Relaxed structures from a DFT study of these cases:
- aniline adsorbed on W(110), with half a layer of O in threefold hollows (2×1)
- the reaction aniline → NHPh* + H* (by N-H scission, with the H going to the surface's O) on W(110), with half a layer of O in threefold hollows (2×1)
- the reaction aniline → C6H6N* + H* (by C-H scission, on the surface's metal atoms) on W(110), with half a layer of O in threefold hollows (2×1)
- the reaction aniline → NHPh* + H* (by N-H scission, on the surface's metal atoms) on W(110), with half a layer of O in threefold hollows (2×1)
- the reaction aniline → C6H6N* + H* (by C-H scission, with the H going to the surface's O) on W(110), with half a layer of O in threefold hollows (2×1)

They can include metastable forms and reference structures, such as a clean host or a free molecule. Learned potentials proposed many of the starting structures, and made any amorphous part.

A slab (C6H7NO8W64), relaxed in r2SCAN+rVV10 with the first 32 atoms held:
86
Lattice="10.9511 0 0 -3.6504 10.3248 0 0 0 27.5" pbc="T T F"
W 0.913 1.291 6
W 3.65 1.291 6
W 6.388 1.291 6
W 9.126 1.291 6
W 0 3.872 6
W 2.738 3.872 6
W 5.476 3.872 6
W 8.213 3.872 6
W -0.913 6.453 6
W 1.825 6.453 6
W 4.563 6.453 6
W 7.301 6.453 6
W -1.825 9.034 6
W 0.913 9.034 6
W 3.65 9.034 6
W 6.388 9.034 6
W 0 0 8.235
W 2.738 0 8.235
W 5.476 0 8.235
W 8.213 0 8.235
W -0.913 2.581 8.235
W 1.825 2.581 8.235
W 4.563 2.581 8.235
W 7.301 2.581 8.235
W -1.825 5.162 8.235
W 0.913 5.162 8.235
W 3.65 5.162 8.235
W 6.388 5.162 8.235
W -2.738 7.744 8.235
W 0 7.744 8.235
W 2.738 7.744 8.235
W 5.476 7.744 8.235
W 7.286 6.477 10.449
W 0.902 1.299 10.495
W 3.638 1.308 10.475
W 6.367 1.31 10.506
W 9.103 1.3 10.455
W -0.007 3.881 10.491
W 2.736 3.876 10.475
W 5.469 3.886 10.503
W 8.196 3.885 10.454
W -0.922 6.462 10.496
W 1.81 6.462 10.46
W 4.553 6.466 10.497
W -1.835 9.044 10.492
W 0.895 9.04 10.456
W 3.637 9.044 10.501
W 6.367 9.053 10.462
W 9.033 5.252 12.65
W 5.367 0.066 12.653
W 10.84 0.086 12.664
W 1.806 2.546 12.697
W 7.305 2.558 12.702
W 9.918 2.662 12.651
W 0.929 5.134 12.714
W 6.41 5.147 12.687
W 3.555 5.239 12.66
W 0.018 7.712 12.715
W 5.488 7.731 12.71
W 2.64 7.821 12.67
W 8.114 7.831 12.654
W -0.912 10.283 12.697
W 4.564 10.306 12.722
W 4.424 2.615 12.812
O 0.4 3.478 13.842
O 5.009 6.087 13.839
O 1.355 0.896 13.872
O 6.794 0.904 13.879
O 6.019 3.566 13.887
O -0.49 6.064 13.858
O -1.403 8.637 13.856
O 4.064 8.649 13.866
N 4.152 2.253 15.125
H 3.679 1.367 15.279
H 5.125 2.148 15.411
H 1.625 2.242 15.949
C 3.495 3.301 15.87
H 5.227 4.566 15.937
C 2.151 3.157 16.198
C 4.181 4.467 16.192
C 1.479 4.208 16.806
C 3.497 5.513 16.799
H 0.426 4.104 17.033
H 4.028 6.43 17.021
C 2.144 5.394 17.094
H 1.612 6.219 17.551

A slab (C6H7NO8W64), relaxed in r2SCAN+rVV10 with the first 32 atoms held:
86
Lattice="10.9511 0 0 -3.6504 10.3248 0 0 0 27.5" pbc="T T F"
W 0.913 1.291 6
W 3.65 1.291 6
W 6.388 1.291 6
W 9.126 1.291 6
W 0 3.872 6
W 2.738 3.872 6
W 5.476 3.872 6
W 8.213 3.872 6
W -0.913 6.453 6
W 1.825 6.453 6
W 4.563 6.453 6
W 7.301 6.453 6
W -1.825 9.034 6
W 0.913 9.034 6
W 3.65 9.034 6
W 6.388 9.034 6
W 0 0 8.235
W 2.738 0 8.235
W 5.476 0 8.235
W 8.213 0 8.235
W -0.913 2.581 8.235
W 1.825 2.581 8.235
W 4.563 2.581 8.235
W 7.301 2.581 8.235
W -1.825 5.162 8.235
W 0.913 5.162 8.235
W 3.65 5.162 8.235
W 6.388 5.162 8.235
W -2.738 7.744 8.235
W 0 7.744 8.235
W 2.738 7.744 8.235
W 5.476 7.744 8.235
W 0.902 1.299 10.495
W 3.632 1.298 10.457
W 6.376 1.301 10.501
W 9.107 1.308 10.464
W -0.011 3.878 10.495
W 2.726 3.887 10.472
W 5.456 3.89 10.506
W 8.193 3.88 10.457
W -0.919 6.463 10.49
W 1.824 6.458 10.471
W 4.555 6.466 10.504
W 7.284 6.466 10.454
W -1.835 9.044 10.496
W 0.898 9.044 10.458
W 3.641 9.046 10.501
W 6.372 9.057 10.451
W 5.376 0.081 12.667
W 10.853 0.087 12.659
W 1.831 2.545 12.704
W 7.305 2.558 12.722
W 4.455 2.651 12.657
W 9.932 2.667 12.669
W 0.89 5.13 12.679
W 6.4 5.134 12.697
W 9.01 5.241 12.654
W 0.012 7.719 12.702
W 5.496 7.723 12.689
W 2.641 7.82 12.669
W 8.119 7.832 12.651
W -0.894 10.294 12.715
W 4.576 10.306 12.715
W 3.516 5.202 12.801
O -0.497 6.058 13.849
O 4.091 8.658 13.844
O 1.335 0.893 13.859
O 6.803 0.901 13.867
O 0.454 3.489 13.875
O 5.884 3.485 13.878
O 5.107 6.129 13.87
O -1.398 8.641 13.859
N 3.145 4.993 15.139
H 2.339 4.396 15.312
H 3.98 4.481 15.42
H 0.931 6.433 15.515
C 3.046 6.235 15.865
C 1.824 6.9 15.913
H 5.12 6.274 16.417
C 4.174 6.798 16.451
C 1.745 8.156 16.508
H 0.791 8.669 16.533
C 4.084 8.052 17.039
C 2.878 8.743 17.055
H 4.971 8.496 17.475
H 2.822 9.73 17.496

A slab (C6H7NO8W64), relaxed in r2SCAN+rVV10 with the first 32 atoms held:
86
Lattice="10.9511 0 0 -3.6504 10.3248 0 0 0 27.5" pbc="T T F"
W 0.913 1.291 6
W 3.65 1.291 6
W 6.388 1.291 6
W 9.126 1.291 6
W 0 3.872 6
W 2.738 3.872 6
W 5.476 3.872 6
W 8.213 3.872 6
W -0.913 6.453 6
W 1.825 6.453 6
W 4.563 6.453 6
W 7.301 6.453 6
W -1.825 9.034 6
W 0.913 9.034 6
W 3.65 9.034 6
W 6.388 9.034 6
W 0 0 8.235
W 2.738 0 8.235
W 5.476 0 8.235
W 8.213 0 8.235
W -0.913 2.581 8.235
W 1.825 2.581 8.235
W 4.563 2.581 8.235
W 7.301 2.581 8.235
W -1.825 5.162 8.235
W 0.913 5.162 8.235
W 3.65 5.162 8.235
W 6.388 5.162 8.235
W -2.738 7.744 8.235
W 0 7.744 8.235
W 2.738 7.744 8.235
W 5.476 7.744 8.235
W 0.903 1.3 10.501
W 3.634 1.306 10.455
W 6.38 1.3 10.498
W 9.111 1.301 10.464
W -0.012 3.881 10.499
W 2.718 3.884 10.455
W 5.468 3.882 10.499
W 8.194 3.882 10.462
W -0.925 6.465 10.501
W 1.805 6.462 10.453
W 4.557 6.462 10.498
W 7.283 6.468 10.471
W -1.837 9.045 10.504
W 0.895 9.046 10.455
W 3.645 9.043 10.495
W 6.373 9.044 10.47
W 3.541 5.239 12.65
W 2.631 7.822 12.65
W 5.381 0.088 12.654
W 10.854 0.078 12.677
W 1.84 2.562 12.711
W 7.317 2.555 12.719
W 4.466 2.666 12.658
W 9.94 2.667 12.668
W 0.921 5.136 12.715
W 6.404 5.137 12.722
W 9.029 5.243 12.663
W 0.022 7.716 12.704
W 5.483 7.713 12.724
W 8.11 7.823 12.699
W -0.89 10.309 12.701
W 4.581 10.298 12.72
O 4.96 6.053 13.848
O 4.049 8.645 13.841
O -1.339 8.677 13.848
O 1.355 0.922 13.855
O 6.814 0.902 13.861
O 0.422 3.486 13.864
O 5.895 3.48 13.87
O -0.496 6.071 13.867
H 7.655 5.168 15.778
H -2.189 7.289 15.768
H 5.972 5.008 15.936
C 7.792 7.746 15.932
H -2.396 9.742 15.874
C 7.675 9.131 16.022
N 6.792 5.564 16.116
C 6.669 6.927 16.142
C 6.447 9.728 16.286
H 10.017 0.481 16.358
C 5.432 7.537 16.404
H 4.554 6.916 16.542
C 5.331 8.915 16.48
H 4.363 9.362 16.671

A slab (C6H7NO8W64), relaxed in r2SCAN+rVV10 with the first 32 atoms held:
86
Lattice="10.9511 0 0 -3.6504 10.3248 0 0 0 27.5" pbc="T T F"
W 0.913 1.291 6
W 3.65 1.291 6
W 6.388 1.291 6
W 9.126 1.291 6
W 0 3.872 6
W 2.738 3.872 6
W 5.476 3.872 6
W 8.213 3.872 6
W -0.913 6.453 6
W 1.825 6.453 6
W 4.563 6.453 6
W 7.301 6.453 6
W -1.825 9.034 6
W 0.913 9.034 6
W 3.65 9.034 6
W 6.388 9.034 6
W 0 0 8.235
W 2.738 0 8.235
W 5.476 0 8.235
W 8.213 0 8.235
W -0.913 2.581 8.235
W 1.825 2.581 8.235
W 4.563 2.581 8.235
W 7.301 2.581 8.235
W -1.825 5.162 8.235
W 0.913 5.162 8.235
W 3.65 5.162 8.235
W 6.388 5.162 8.235
W -2.738 7.744 8.235
W 0 7.744 8.235
W 2.738 7.744 8.235
W 5.476 7.744 8.235
W 0.902 1.3 10.494
W 3.635 1.3 10.458
W 6.378 1.303 10.5
W 9.11 1.313 10.451
W -0.011 3.881 10.494
W 2.719 3.879 10.457
W 5.463 3.882 10.501
W 8.194 3.889 10.465
W -0.924 6.46 10.494
W 1.813 6.468 10.473
W 4.543 6.472 10.505
W 7.28 6.462 10.457
W -1.833 9.044 10.489
W 0.911 9.039 10.471
W 3.642 9.048 10.503
W 6.371 9.048 10.454
W 10.856 0.091 12.65
W 5.378 0.077 12.668
W 1.842 2.551 12.714
W 7.313 2.564 12.716
W 4.462 2.663 12.666
W 9.939 2.67 12.658
W 0.917 5.127 12.703
W 6.391 5.14 12.722
W 3.541 5.233 12.656
W 9.019 5.251 12.669
W -0.023 7.712 12.68
W 5.486 7.716 12.697
W 8.095 7.823 12.654
W -0.902 10.3 12.703
W 4.583 10.306 12.69
W 2.602 7.784 12.802
O 6.826 0.916 13.845
O -1.411 8.641 13.849
O 1.338 0.9 13.86
O 0.42 3.476 13.859
O 5.888 3.485 13.867
O -0.457 6.073 13.877
O 4.97 6.068 13.879
O 4.194 8.714 13.87
N 2.247 7.561 15.136
H 1.451 6.951 15.311
H 3.09 7.061 15.411
H 0.011 8.962 15.526
C 2.13 8.797 15.87
C 0.896 9.44 15.928
H 4.205 8.869 16.413
C 4.448 0.364 16.532
C 3.249 9.376 16.455
H 3.484 0.86 16.564
C 6.79 0.299 17.054
C 5.572 0.968 17.079
H 7.67 0.757 17.489
H 5.499 1.95 17.529

A slab (C6H7NO8W64), relaxed in r2SCAN+rVV10 with the first 32 atoms held:
86
Lattice="10.9511 0 0 -3.6504 10.3248 0 0 0 27.5" pbc="T T F"
W 0.913 1.291 6
W 3.65 1.291 6
W 6.388 1.291 6
W 9.126 1.291 6
W 0 3.872 6
W 2.738 3.872 6
W 5.476 3.872 6
W 8.213 3.872 6
W -0.913 6.453 6
W 1.825 6.453 6
W 4.563 6.453 6
W 7.301 6.453 6
W -1.825 9.034 6
W 0.913 9.034 6
W 3.65 9.034 6
W 6.388 9.034 6
W 0 0 8.235
W 2.738 0 8.235
W 5.476 0 8.235
W 8.213 0 8.235
W -0.913 2.581 8.235
W 1.825 2.581 8.235
W 4.563 2.581 8.235
W 7.301 2.581 8.235
W -1.825 5.162 8.235
W 0.913 5.162 8.235
W 3.65 5.162 8.235
W 6.388 5.162 8.235
W -2.738 7.744 8.235
W 0 7.744 8.235
W 2.738 7.744 8.235
W 5.476 7.744 8.235
W 0.898 9.058 10.449
W 0.899 1.3 10.501
W 3.63 1.308 10.461
W 6.378 1.3 10.494
W 9.108 1.297 10.457
W -0.02 3.891 10.506
W 2.715 3.88 10.456
W 5.465 3.88 10.496
W 8.201 3.889 10.475
W -0.919 6.466 10.504
W 1.807 6.467 10.454
W 4.556 6.462 10.491
W 7.299 6.456 10.475
W -1.834 9.046 10.498
W 3.642 9.043 10.497
W 6.373 9.043 10.46
W 3.53 5.242 12.65
W 5.377 0.087 12.655
W 10.854 0.077 12.669
W 7.303 2.54 12.696
W 1.826 2.56 12.721
W 9.931 2.648 12.653
W 4.452 2.665 12.665
W 0.918 5.138 12.702
W 6.369 5.127 12.698
W 0.022 7.728 12.687
W 5.493 7.715 12.714
W 2.645 7.832 12.651
W 8.119 7.82 12.66
W -0.898 10.312 12.709
W 4.583 10.292 12.715
W 8.987 5.196 12.812
O 4.963 6.059 13.841
O -1.378 8.669 13.839
O 1.327 0.903 13.866
O 6.811 0.892 13.856
O 0.407 3.484 13.879
O 5.915 3.474 13.871
O -0.368 6.147 13.888
O 4.072 8.642 13.858
N 8.718 4.834 15.13
H 8.272 3.934 15.286
H -1.257 4.759 15.413
C 8.031 5.866 15.869
H -1.226 7.184 15.915
H 6.195 4.753 15.967
C 6.694 5.686 16.204
C -2.269 7.058 16.173
C 5.992 6.726 16.799
C 7.969 8.091 16.765
H 4.942 6.593 17.029
H -2.479 9.027 16.974
C 6.621 7.935 17.068
H 6.064 8.751 17.511

A slab (C6H7NO8W64), relaxed in r2SCAN+rVV10 with the first 32 atoms held:
86
Lattice="10.9511 0 0 -3.6504 10.3248 0 0 0 27.5" pbc="T T F"
W 0.913 1.291 6
W 3.65 1.291 6
W 6.388 1.291 6
W 9.126 1.291 6
W 0 3.872 6
W 2.738 3.872 6
W 5.476 3.872 6
W 8.213 3.872 6
W -0.913 6.453 6
W 1.825 6.453 6
W 4.563 6.453 6
W 7.301 6.453 6
W -1.825 9.034 6
W 0.913 9.034 6
W 3.65 9.034 6
W 6.388 9.034 6
W 0 0 8.235
W 2.738 0 8.235
W 5.476 0 8.235
W 8.213 0 8.235
W -0.913 2.581 8.235
W 1.825 2.581 8.235
W 4.563 2.581 8.235
W 7.301 2.581 8.235
W -1.825 5.162 8.235
W 0.913 5.162 8.235
W 3.65 5.162 8.235
W 6.388 5.162 8.235
W -2.738 7.744 8.235
W 0 7.744 8.235
W 2.738 7.744 8.235
W 5.476 7.744 8.235
W 0.9 1.301 10.5
W 3.631 1.304 10.463
W 6.378 1.299 10.495
W 9.109 1.3 10.46
W -0.024 3.892 10.511
W 2.718 3.881 10.457
W 5.466 3.878 10.493
W 8.203 3.887 10.472
W -0.919 6.466 10.505
W 1.808 6.468 10.456
W 4.555 6.463 10.492
W 7.298 6.459 10.468
W -1.832 9.048 10.495
W 3.641 9.043 10.498
W 6.37 9.045 10.455
W 0.897 9.056 10.454
W 8.119 7.837 12.642
W 5.373 0.083 12.66
W 10.852 0.079 12.668
W 7.298 2.55 12.695
W 1.839 2.551 12.711
W 4.455 2.661 12.667
W 9.927 2.654 12.672
W 0.924 5.14 12.703
W 6.366 5.13 12.676
W 3.537 5.249 12.654
W 0.017 7.722 12.7
W 5.494 7.717 12.711
W 2.648 7.829 12.658
W -0.902 10.299 12.719
W 4.579 10.296 12.71
W 8.996 5.214 12.797
O 0.442 3.484 13.848
O 1.327 0.903 13.866
O 6.814 0.895 13.858
O 5.913 3.489 13.868
O -0.387 6.123 13.891
O 4.994 6.057 13.858
O -1.398 8.637 13.863
O 4.077 8.646 13.86
N 8.463 5.134 15.14
H 7.464 5.055 15.311
H 8.768 6.057 15.438
H 7.652 2.624 15.497
C 8.652 2.815 15.872
C 9.176 4.106 15.851
H 8.988 0.776 16.426
C 9.398 1.779 16.424
C -0.542 4.375 16.427
H -0.138 5.38 16.395
C -0.3 2.035 16.968
C 0.191 3.334 16.985
H 0.289 1.225 17.38
H 1.163 3.542 17.414

A slab (C6H7NO8W64), relaxed in r2SCAN+rVV10 with the first 32 atoms held:
86
Lattice="10.9511 0 0 -3.6504 10.3248 0 0 0 27.5" pbc="T T F"
W 0.913 1.291 6
W 3.65 1.291 6
W 6.388 1.291 6
W 9.126 1.291 6
W 0 3.872 6
W 2.738 3.872 6
W 5.476 3.872 6
W 8.213 3.872 6
W -0.913 6.453 6
W 1.825 6.453 6
W 4.563 6.453 6
W 7.301 6.453 6
W -1.825 9.034 6
W 0.913 9.034 6
W 3.65 9.034 6
W 6.388 9.034 6
W 0 0 8.235
W 2.738 0 8.235
W 5.476 0 8.235
W 8.213 0 8.235
W -0.913 2.581 8.235
W 1.825 2.581 8.235
W 4.563 2.581 8.235
W 7.301 2.581 8.235
W -1.825 5.162 8.235
W 0.913 5.162 8.235
W 3.65 5.162 8.235
W 6.388 5.162 8.235
W -2.738 7.744 8.235
W 0 7.744 8.235
W 2.738 7.744 8.235
W 5.476 7.744 8.235
W 7.29 6.47 10.45
W 6.367 9.046 10.446
W 0.895 1.29 10.488
W 3.63 1.309 10.483
W 6.363 1.317 10.516
W 9.102 1.305 10.451
W 0 3.87 10.496
W 2.732 3.873 10.489
W 5.473 3.882 10.522
W 8.196 3.882 10.456
W -0.916 6.457 10.495
W 1.812 6.461 10.457
W 4.554 6.465 10.489
W -1.833 9.037 10.487
W 0.899 9.045 10.46
W 3.639 9.047 10.494
W 10.844 0.085 12.632
W 3.563 5.273 12.648
W 5.369 0.084 12.678
W 7.316 2.557 12.718
W 9.933 2.668 12.656
W 0.927 5.129 12.715
W 6.415 5.163 12.681
W 9.033 5.243 12.659
W 0.033 7.705 12.711
W 5.497 7.742 12.689
W 2.647 7.835 12.662
W 8.124 7.828 12.651
W -0.918 10.258 12.692
W 4.562 10.314 12.708
W 1.842 2.544 12.773
W 4.415 2.625 12.805
O 5.101 6.126 13.847
O -1.397 8.617 13.849
O 1.307 0.799 13.871
O 6.817 0.908 13.883
O 0.393 3.486 13.865
O -0.48 6.062 13.856
O 4.09 8.659 13.852
O 6.004 3.492 14.084
N 3.166 2.59 14.57
H 3.097 1.642 14.931
H 6.041 3.462 15.048
H 3.964 5.129 15.104
C 2.704 3.456 15.593
C 3.115 4.783 15.677
H 1.402 1.96 16.416
C 1.74 2.988 16.492
C 2.532 5.652 16.6
H 2.867 6.682 16.637
C 1.178 3.849 17.418
C 1.555 5.191 17.467
H 0.42 3.476 18.097
H 1.097 5.862 18.182

A slab (C6H7NO8W64), relaxed in r2SCAN+rVV10 with the first 32 atoms held:
86
Lattice="10.9511 0 0 -3.6504 10.3248 0 0 0 27.5" pbc="T T F"
W 0.913 1.291 6
W 3.65 1.291 6
W 6.388 1.291 6
W 9.126 1.291 6
W 0 3.872 6
W 2.738 3.872 6
W 5.476 3.872 6
W 8.213 3.872 6
W -0.913 6.453 6
W 1.825 6.453 6
W 4.563 6.453 6
W 7.301 6.453 6
W -1.825 9.034 6
W 0.913 9.034 6
W 3.65 9.034 6
W 6.388 9.034 6
W 0 0 8.235
W 2.738 0 8.235
W 5.476 0 8.235
W 8.213 0 8.235
W -0.913 2.581 8.235
W 1.825 2.581 8.235
W 4.563 2.581 8.235
W 7.301 2.581 8.235
W -1.825 5.162 8.235
W 0.913 5.162 8.235
W 3.65 5.162 8.235
W 6.388 5.162 8.235
W -2.738 7.744 8.235
W 0 7.744 8.235
W 2.738 7.744 8.235
W 5.476 7.744 8.235
W 0.9 9.056 10.45
W 0.899 1.303 10.491
W 3.639 1.318 10.453
W 6.378 1.295 10.491
W 9.109 1.296 10.453
W -0.028 3.894 10.507
W 2.711 3.882 10.452
W 5.464 3.876 10.487
W 8.201 3.883 10.468
W -0.932 6.484 10.521
W 1.804 6.468 10.452
W 4.556 6.461 10.493
W 7.301 6.461 10.482
W 3.65 9.036 10.496
W 6.387 9.032 10.475
W -1.815 9.059 10.495
W 10.858 0.081 12.645
W 2.746 0.007 12.676
W 5.382 0.09 12.653
W 7.307 2.537 12.695
W 1.821 2.559 12.712
W 4.452 2.67 12.663
W 9.923 2.657 12.667
W 0.899 5.14 12.706
W 6.333 5.108 12.665
W 3.511 5.234 12.651
W 0.024 7.711 12.706
W 5.484 7.703 12.743
W 2.63 7.838 12.651
W 4.579 10.29 12.707
W 8.98 5.196 12.787
W 8.068 7.783 12.771
O 4.945 6.018 13.848
O 1.36 0.906 13.862
O 6.817 0.888 13.858
O 0.416 3.485 13.872
O 5.924 3.472 13.868
O -0.38 6.117 13.918
O 4.06 8.639 13.862
O -1.254 8.702 14.034
C 7.337 7.517 14.845
N 8.329 5.22 14.965
H -1.343 8.694 14.996
H 6.496 9.49 15.121
H 7.846 4.354 15.199
H -1.692 5.161 15.388
C 7.617 6.347 15.582
C 6.724 8.541 15.603
C 7.261 6.188 16.915
C 6.357 8.399 16.934
H 7.494 5.256 17.422
H 5.864 9.219 17.443
C 6.611 7.208 17.597
H 6.319 7.072 18.63
